Relaxed structures from a DFT study of Te on As's site at the As core of the 30° Shockley partial in GaAs (F-43m)

They can include metastable forms and reference structures, such as a clean host or a free molecule. Learned potentials proposed many of the starting structures, and made any amorphous part.

The defect in the dipole's cell (As287Ga288Te, charge +1), relaxed in r2SCAN:
576
Lattice="21.4436 -19.6645 0.9696 20.3312 19.6645 -0.8532 0 0 16.0337" pbc="T T T"
As 12.506 9.429 -0.357
Ga 28.723 10.217 -0.288
As 17.204 6.135 -0.18
As 24.154 6.119 -0.152
Ga 26.46 6.932 -0.206
As 19.492 9.395 -0.163
As 26.427 9.384 -0.21
Ga 14.844 10.228 -0.23
Ga 21.809 10.203 -0.158
As 14.86 12.684 -0.204
Ga 24.112 13.465 -0.152
As 21.917 2.85 -0.07
Ga 17.278 3.685 -0.114
Ga 24.222 3.667 -0.097
Ga 19.525 6.942 -0.149
As 21.803 12.657 -0.123
Ga 17.192 13.492 -0.132
As 24.127 15.921 -0.077
Ga 22.028 0.398 0.047
As 17.251 15.946 -0.047
Ga 19.58 16.777 -0.021
As 12.977 -0.461 0.141
Ga 15.225 0.415 0.055
Ga 26.86 -2.858 0.238
Ga 12.991 -2.928 0.288
As 29.293 -6.934 0.403
As 31.642 -3.585 0.395
Ga 10.731 -6.318 0.471
Ga 31.623 -6.065 0.497
As 10.761 -3.908 0.48
As 8.392 -7.012 0.593
Ga 6.09 -2.935 0.724
Ga 33.999 -2.806 0.861
As 6.122 -0.453 0.883
Ga 3.887 0.434 0.964
As 41.221 -0.423 1.098
Ga 38.93 0.413 1.159
As 4.187 2.885 1.214
As 34.16 -0.365 1.278
Ga 6.49 3.76 1.44
As 6.633 6.19 1.381
Ga 34.486 3.746 1.505
As 34.524 6.188 1.535
Ga 8.994 6.947 1.581
Ga 11.334 10.264 1.623
As 11.483 2.812 1.747
As 32.189 2.993 1.674
As 13.705 6.142 1.73
Ga 29.909 6.991 1.671
As 29.892 9.431 1.692
As 9.586 -0.624 1.763
Ga 13.797 3.69 1.821
Ga 27.681 3.675 1.85
As 27.623 6.131 1.79
Ga 16.035 6.955 1.811
As 16.008 9.409 1.788
As 22.963 9.387 1.842
Ga 18.334 10.217 1.84
Ga 25.273 10.196 1.803
As 25.263 12.648 1.833
As 18.441 2.858 1.915
As 25.384 2.853 1.911
Ga 20.754 3.671 1.923
As 20.685 6.123 1.864
Ga 22.998 6.934 1.854
As 18.342 12.672 1.875
Ga 20.661 13.486 1.893
As 23.22 -0.421 2.049
As 30.041 -0.41 1.955
Ga 25.521 0.401 2.01
As 20.706 15.942 1.976
Ga 23.02 16.77 1.958
As 16.281 -0.416 2.116
Ga 11.779 0.377 2.078
Ga 18.581 0.409 2.071
As 18.725 -16.788 2.208
Ga 21.032 -15.953 2.176
As 21.043 -3.685 2.191
Ga 16.412 -2.87 2.218
Ga 23.355 -2.87 2.193
As 21.099 -13.5 2.251
Ga 16.494 -12.668 2.311
Ga 23.414 -12.676 2.266
As 16.5 -10.219 2.335
As 23.445 -10.223 2.29
Ga 18.807 -9.404 2.291
Ga 25.768 -9.408 2.333
As 18.787 -6.952 2.274
As 25.765 -6.954 2.306
Ga 21.098 -6.137 2.258
As 14.118 -3.706 2.308
As 28.051 -3.678 2.285
Ga 30.372 -2.821 2.321
Ga 14.156 -6.161 2.352
Ga 28.091 -6.132 2.38
Ga 9.558 -3.02 2.407
Ga 32.168 0.653 2.377
As 30.451 -10.247 2.489
Ga 11.876 -9.447 2.467
As 11.863 -7.004 2.497
As 32.794 -6.928 2.538
Ga 7.235 -6.214 2.614
As 7.254 -3.767 2.67
Ga 7.5 0.405 2.749
Ga 35.138 -6.145 2.759
As 35.19 -3.69 2.843
Ga 37.545 -2.888 2.937
As 2.826 -0.426 2.976
Ga 0.54 0.421 3.035
As 37.788 -0.435 3.145
Ga 35.504 0.367 3.243
As 7.804 2.819 3.296
As 35.613 2.855 3.459
Ga 10.179 3.612 3.636
As 10.173 6.088 3.609
Ga 33.377 6.986 3.56
Ga 31.083 3.844 3.689
As 31.05 6.259 3.678
Ga 12.509 6.944 3.708
As 12.499 9.414 3.654
Ga 28.738 10.216 3.718
As 28.841 2.858 3.842
As 17.199 6.129 3.831
Ga 26.467 6.943 3.8
As 19.494 9.395 3.846
As 26.433 9.395 3.797
Ga 14.834 10.227 3.78
As 14.848 12.687 3.808
As 14.95 2.856 3.865
As 21.922 2.853 3.936
Ga 17.274 3.676 3.904
Ga 24.224 3.668 3.91
As 24.162 6.122 3.855
Ga 19.522 6.941 3.861
Ga 21.812 10.208 3.851
As 21.817 12.665 3.884
Ga 17.181 13.49 3.882
Ga 24.13 13.482 3.855
As 24.179 15.943 3.927
Ga 22.064 0.402 4.044
Ga 28.913 0.378 3.98
As 17.232 15.945 3.974
Ga 19.558 16.774 3.994
As 19.769 -0.418 4.066
As 26.628 -0.423 4.058
Ga 15.067 0.409 4.09
As 22.168 -16.782 4.176
Ga 17.572 -15.962 4.23
Ga 24.486 -15.944 4.201
As 17.578 -3.69 4.219
As 24.53 -3.691 4.22
Ga 19.88 -2.869 4.186
As 12.739 -0.437 4.204
As 17.635 -13.504 4.298
As 24.577 -13.49 4.271
Ga 19.942 -12.68 4.265
As 19.961 -10.224 4.292
Ga 22.276 -9.406 4.291
As 15.327 -6.964 4.341
As 22.263 -6.953 4.271
Ga 17.63 -6.142 4.28
Ga 24.583 -6.142 4.295
Ga 12.943 -2.889 4.302
Ga 26.848 -2.866 4.254
Ga 26.901 -12.658 4.351
As 13.049 -10.243 4.438
As 26.946 -10.205 4.357
Ga 15.347 -9.413 4.351
As 29.298 -6.927 4.411
As 31.659 -3.581 4.4
Ga 29.284 -9.397 4.466
Ga 10.672 -6.149 4.486
Ga 31.63 -6.061 4.503
As 10.639 -3.665 4.499
As 8.386 -7 4.603
Ga 6.166 -2.911 4.718
As 6.412 -0.443 4.812
Ga 34.039 -2.843 4.854
Ga 4.085 0.417 4.935
Ga 32.254 0.649 4.86
As 41.147 -0.425 5.127
Ga 38.859 0.416 5.201
As 4.242 2.875 5.204
As 34.378 -0.431 5.274
Ga 6.585 3.686 5.283
As 6.645 6.146 5.369
Ga 34.507 3.752 5.483
As 34.532 6.192 5.543
As 32.226 2.973 5.637
Ga 8.984 6.943 5.569
Ga 11.33 10.263 5.629
As 11.391 2.789 5.726
As 13.684 6.119 5.742
Ga 29.904 7 5.709
As 29.891 9.437 5.713
Ga 13.732 3.657 5.824
Ga 27.672 3.68 5.828
As 27.618 6.135 5.798
Ga 16.019 6.941 5.818
As 16.001 9.398 5.793
Ga 18.329 10.209 5.846
Ga 25.272 10.192 5.812
As 25.257 12.643 5.847
As 30.243 -0.351 5.949
As 18.448 2.857 5.924
As 25.378 2.853 5.92
Ga 20.759 3.671 5.931
As 20.687 6.123 5.871
Ga 22.999 6.932 5.859
As 22.963 9.385 5.85
As 18.343 12.665 5.879
Ga 20.663 13.484 5.895
Ga 23.029 16.777 5.948
Ga 18.599 0.408 6.044
Ga 25.484 0.4 6.048
As 20.715 15.941 5.972
As 16.306 -0.421 6.064
As 23.193 -0.423 6.076
As 18.707 -16.786 6.221
Ga 21.018 -15.951 6.19
As 21.039 -3.686 6.206
Ga 16.413 -2.874 6.211
Ga 23.35 -2.872 6.205
As 21.095 -13.497 6.261
Ga 16.499 -12.665 6.318
Ga 23.411 -12.669 6.274
As 16.501 -10.216 6.348
As 23.445 -10.215 6.299
Ga 18.807 -9.402 6.302
Ga 25.768 -9.394 6.348
As 18.785 -6.951 6.288
As 25.772 -6.94 6.317
Ga 14.161 -6.164 6.346
Ga 21.096 -6.137 6.27
As 14.12 -3.71 6.287
As 28.075 -3.657 6.29
Ga 30.401 -2.783 6.32
Ga 11.626 0.383 6.273
Ga 11.876 -9.448 6.441
As 11.866 -7.006 6.436
Ga 28.102 -6.116 6.387
As 30.451 -10.25 6.495
As 32.79 -6.929 6.548
Ga 7.228 -6.222 6.63
Ga 9.523 -3.014 6.622
As 7.226 -3.779 6.71
Ga 35.131 -6.144 6.779
As 35.173 -3.687 6.879
As 2.865 -0.418 6.908
Ga 7.351 0.431 6.94
Ga 37.523 -2.877 6.957
Ga 0.574 0.422 6.988
As 9.516 -0.618 7.25
As 37.702 -0.418 7.2
Ga 35.406 0.444 7.334
As 7.761 2.851 7.287
As 35.594 2.901 7.48
Ga 10.15 3.613 7.639
As 10.157 6.089 7.61
Ga 33.37 6.992 7.567
Ga 31.085 3.725 7.675
As 31.07 6.178 7.677
Ga 12.493 6.942 7.713
As 12.496 9.412 7.659
Ga 28.724 10.216 7.728
As 28.814 2.883 7.84
As 17.201 6.134 7.837
Ga 26.46 6.931 7.811
As 26.428 9.383 7.806
Ga 14.834 10.219 7.786
As 14.856 12.678 7.812
Ga 29 0.439 7.913
As 21.919 2.85 7.947
As 14.953 2.854 7.858
Ga 17.269 3.685 7.903
Ga 24.224 3.667 7.92
As 24.154 6.119 7.865
Ga 19.523 6.942 7.868
As 19.491 9.394 7.854
Ga 21.808 10.204 7.859
As 21.805 12.659 7.893
Ga 17.188 13.488 7.885
Ga 24.114 13.47 7.863
As 24.134 15.926 7.936
As 26.7 -0.41 8.034
As 17.248 15.943 7.969
Ga 19.577 16.776 7.994
As 19.726 -0.417 8.084
Ga 15.218 0.415 8.072
Ga 22.029 0.398 8.064
As 22.184 -16.782 8.17
Ga 17.569 -15.956 8.245
Ga 24.508 -15.95 8.179
As 17.562 -3.685 8.229
As 24.54 -3.681 8.227
Ga 19.867 -2.867 8.196
As 12.971 -0.456 8.158
As 17.633 -13.5 8.309
As 24.581 -13.496 8.267
Ga 19.941 -12.677 8.274
Ga 26.912 -12.684 8.333
As 19.964 -10.223 8.301
Ga 22.278 -9.403 8.299
As 22.269 -6.95 8.28
Ga 17.618 -6.139 8.29
Ga 24.587 -6.133 8.303
Ga 12.988 -2.919 8.305
Ga 26.86 -2.857 8.255
As 13.028 -10.223 8.446
As 26.948 -10.223 8.358
Ga 15.335 -9.412 8.36
As 15.312 -6.959 8.352
As 29.293 -6.931 8.42
As 31.642 -3.584 8.412
Ga 29.28 -9.401 8.469
Ga 10.73 -6.311 8.485
Ga 31.623 -6.063 8.513
As 10.758 -3.9 8.49
As 8.394 -7.015 8.607
Ga 6.096 -2.911 8.728
Ga 33.999 -2.806 8.878
As 6.131 -0.432 8.861
Ga 3.894 0.442 8.974
As 41.217 -0.425 9.11
Ga 38.927 0.412 9.173
As 4.21 2.885 9.215
As 34.161 -0.365 9.295
Ga 6.567 3.695 9.258
As 6.632 6.151 9.382
Ga 34.486 3.746 9.523
As 34.524 6.188 9.552
Ga 8.977 6.942 9.569
Ga 11.33 10.26 9.636
As 11.43 2.812 9.708
As 32.188 2.993 9.692
As 13.695 6.135 9.741
Ga 29.909 6.991 9.688
As 29.892 9.431 9.71
As 9.588 -0.629 9.774
Ga 13.751 3.68 9.819
As 27.623 6.131 9.807
Ga 16.026 6.949 9.825
As 16.003 9.404 9.804
Ga 25.272 10.194 9.819
As 25.262 12.647 9.848
As 18.441 2.857 9.928
As 25.385 2.853 9.928
Ga 20.754 3.671 9.938
Ga 27.682 3.675 9.867
As 20.684 6.122 9.88
Ga 22.997 6.933 9.87
As 22.963 9.386 9.859
Ga 18.33 10.213 9.856
As 18.339 12.669 9.891
Ga 20.658 13.483 9.908
As 30.042 -0.409 9.972
Ga 25.521 0.401 10.027
As 20.703 15.94 9.99
Ga 23.017 16.765 9.967
As 16.281 -0.416 10.13
As 23.22 -0.42 10.066
Ga 11.768 0.397 10.09
Ga 18.58 0.408 10.087
As 18.719 -16.788 10.222
Ga 21.025 -15.953 10.185
As 21.043 -3.684 10.208
Ga 16.411 -2.869 10.234
Ga 23.355 -2.869 10.21
As 21.098 -13.499 10.266
Ga 16.493 -12.668 10.328
Ga 23.414 -12.677 10.273
As 23.444 -10.223 10.305
Ga 18.806 -9.403 10.308
Ga 25.766 -9.404 10.346
As 18.787 -6.952 10.291
As 25.764 -6.951 10.323
Ga 21.098 -6.136 10.275
As 14.117 -3.704 10.323
As 28.051 -3.677 10.303
Ga 30.372 -2.82 10.338
As 16.499 -10.219 10.352
Ga 14.155 -6.16 10.369
Ga 28.091 -6.131 10.396
Ga 9.556 -3.02 10.422
Ga 32.168 0.653 10.394
As 30.449 -10.251 10.502
Ga 11.876 -9.446 10.482
As 11.863 -7.002 10.51
As 32.793 -6.931 10.554
Ga 7.234 -6.216 10.625
As 7.252 -3.771 10.672
Ga 7.499 0.406 10.73
Ga 35.136 -6.147 10.775
As 35.189 -3.691 10.86
Ga 37.544 -2.889 10.953
As 2.817 -0.431 10.976
Ga 0.534 0.419 11.045
As 37.788 -0.436 11.161
As 7.805 2.824 11.237
Ga 35.505 0.366 11.26
As 35.614 2.855 11.477
Ga 10.177 3.611 11.626
As 10.171 6.085 11.606
Ga 33.377 6.987 11.577
Ga 31.083 3.844 11.707
As 31.05 6.259 11.696
Ga 12.507 6.941 11.719
As 12.498 9.412 11.668
Ga 28.737 10.217 11.734
As 17.197 6.127 11.845
Ga 26.467 6.943 11.816
As 26.433 9.395 11.813
Ga 14.833 10.225 11.796
As 14.847 12.686 11.824
As 14.945 2.854 11.858
As 28.842 2.858 11.859
Ga 17.27 3.674 11.912
Ga 24.224 3.668 11.926
As 24.162 6.122 11.871
Ga 19.52 6.939 11.876
As 19.492 9.393 11.861
Ga 21.81 10.205 11.867
As 21.813 12.661 11.899
Ga 17.18 13.489 11.898
Ga 24.126 13.473 11.87
As 24.169 15.933 11.94
Ga 28.913 0.378 11.998
As 21.921 2.853 11.952
As 17.232 15.944 11.99
Ga 19.558 16.773 12.009
As 19.768 -0.418 12.082
As 26.628 -0.423 12.075
Ga 15.066 0.41 12.104
Ga 22.064 0.402 12.061
As 22.161 -16.783 12.182
Ga 17.572 -15.962 12.247
Ga 24.476 -15.944 12.176
As 17.578 -3.69 12.235
As 24.53 -3.691 12.238
Ga 19.879 -2.869 12.203
As 12.737 -0.437 12.209
As 17.635 -13.504 12.315
As 24.573 -13.492 12.281
Ga 19.941 -12.68 12.279
Ga 26.899 -12.663 12.331
As 19.961 -10.225 12.309
Ga 22.275 -9.406 12.305
As 22.263 -6.954 12.288
Ga 17.63 -6.142 12.297
Ga 24.582 -6.142 12.313
Ga 12.943 -2.89 12.316
Ga 26.848 -2.866 12.271
As 26.945 -10.21 12.365
Ga 15.347 -9.413 12.368
As 15.327 -6.964 12.357
As 29.298 -6.93 12.428
As 31.659 -3.582 12.417
As 13.049 -10.242 12.454
Ga 29.283 -9.4 12.477
Ga 10.672 -6.152 12.501
Ga 31.629 -6.063 12.518
As 10.64 -3.67 12.511
As 8.384 -6.998 12.617
Ga 6.157 -2.943 12.719
As 6.377 -0.472 12.773
Ga 34.039 -2.844 12.871
Ga 4.059 0.401 12.939
Ga 32.255 0.648 12.877
As 41.148 -0.425 13.142
Ga 6.478 3.733 13.093
Ga 38.859 0.415 13.218
As 4.192 2.863 13.201
As 34.379 -0.432 13.291
As 6.637 6.162 13.37
Ga 34.508 3.751 13.501
As 34.533 6.192 13.561
Ga 8.993 6.937 13.563
Ga 11.332 10.262 13.643
As 11.424 2.789 13.72
As 32.227 2.973 13.655
Ga 29.903 7.001 13.726
As 29.89 9.438 13.73
Ga 13.766 3.659 13.829
Ga 27.672 3.68 13.845
As 13.689 6.121 13.755
As 27.618 6.135 13.815
Ga 16.024 6.943 13.833
As 16.003 9.4 13.809
Ga 25.271 10.191 13.829
As 18.446 2.858 13.935
As 25.377 2.853 13.937
Ga 20.758 3.671 13.946
As 20.687 6.122 13.887
Ga 22.999 6.932 13.875
As 22.962 9.384 13.867
Ga 18.332 10.21 13.863
As 25.256 12.642 13.863
As 18.343 12.665 13.895
Ga 20.663 13.483 13.912
As 30.243 -0.352 13.966
As 20.713 15.941 13.989
Ga 23.028 16.771 13.965
As 16.306 -0.421 14.078
As 23.193 -0.423 14.093
Ga 18.599 0.409 14.059
Ga 25.483 0.4 14.065
As 18.71 -16.786 14.238
Ga 21.022 -15.952 14.203
As 21.039 -3.686 14.223
Ga 16.413 -2.874 14.228
Ga 23.35 -2.872 14.222
As 21.094 -13.498 14.277
Ga 16.5 -12.666 14.335
Ga 23.408 -12.669 14.282
As 23.445 -10.216 14.314
Ga 18.808 -9.403 14.319
As 18.785 -6.951 14.305
As 25.773 -6.945 14.332
Ga 21.096 -6.138 14.287
As 14.121 -3.711 14.301
As 28.075 -3.659 14.307
Ga 30.401 -2.784 14.337
Ga 11.649 0.386 14.284
As 16.501 -10.216 14.364
Ga 25.77 -9.4 14.36
Ga 14.161 -6.166 14.362
Ga 28.102 -6.119 14.403
As 30.45 -10.255 14.51
Ga 11.876 -9.449 14.457
As 11.865 -7.007 14.453
As 32.79 -6.929 14.564
Ga 7.227 -6.222 14.647
Ga 9.534 -3.034 14.639
As 7.225 -3.776 14.725
Ga 35.131 -6.144 14.795
As 35.174 -3.687 14.896
As 2.863 -0.421 14.927
Ga 7.309 0.206 14.922
Ga 37.524 -2.877 14.974
Ga 0.571 0.42 15.006
As 37.704 -0.418 15.218
As 9.541 -0.636 15.272
Te 7.785 2.847 15.301
Ga 35.408 0.444 15.351
As 35.597 2.901 15.497
As 10.179 6.135 15.633
Ga 33.37 6.991 15.583
Ga 10.411 3.698 15.707
Ga 31.085 3.725 15.692
As 31.069 6.178 15.694
Ga 12.526 6.967 15.732
Ga 29 0.439 15.93
As 14.963 2.855 15.876
As 28.814 2.882 15.857
As 19.726 -0.416 16.1
As 26.7 -0.411 16.051
As 22.185 -16.784 16.189
Ga 24.503 -15.938 16.201
As 17.561 -3.685 16.246
As 24.54 -3.683 16.244
Ga 19.866 -2.867 16.213
Ga 17.573 -15.957 16.263
As 17.634 -13.5 16.327
As 24.574 -13.491 16.284
Ga 19.942 -12.678 16.292
Ga 26.901 -12.687 16.347
As 19.965 -10.224 16.318
Ga 22.279 -9.405 16.316
As 22.269 -6.952 16.296
Ga 17.618 -6.139 16.307
Ga 24.589 -6.136 16.32
As 26.949 -10.226 16.374
Ga 15.335 -9.412 16.377
As 15.311 -6.96 16.369
As 13.027 -10.223 16.463
Ga 29.282 -9.405 16.487
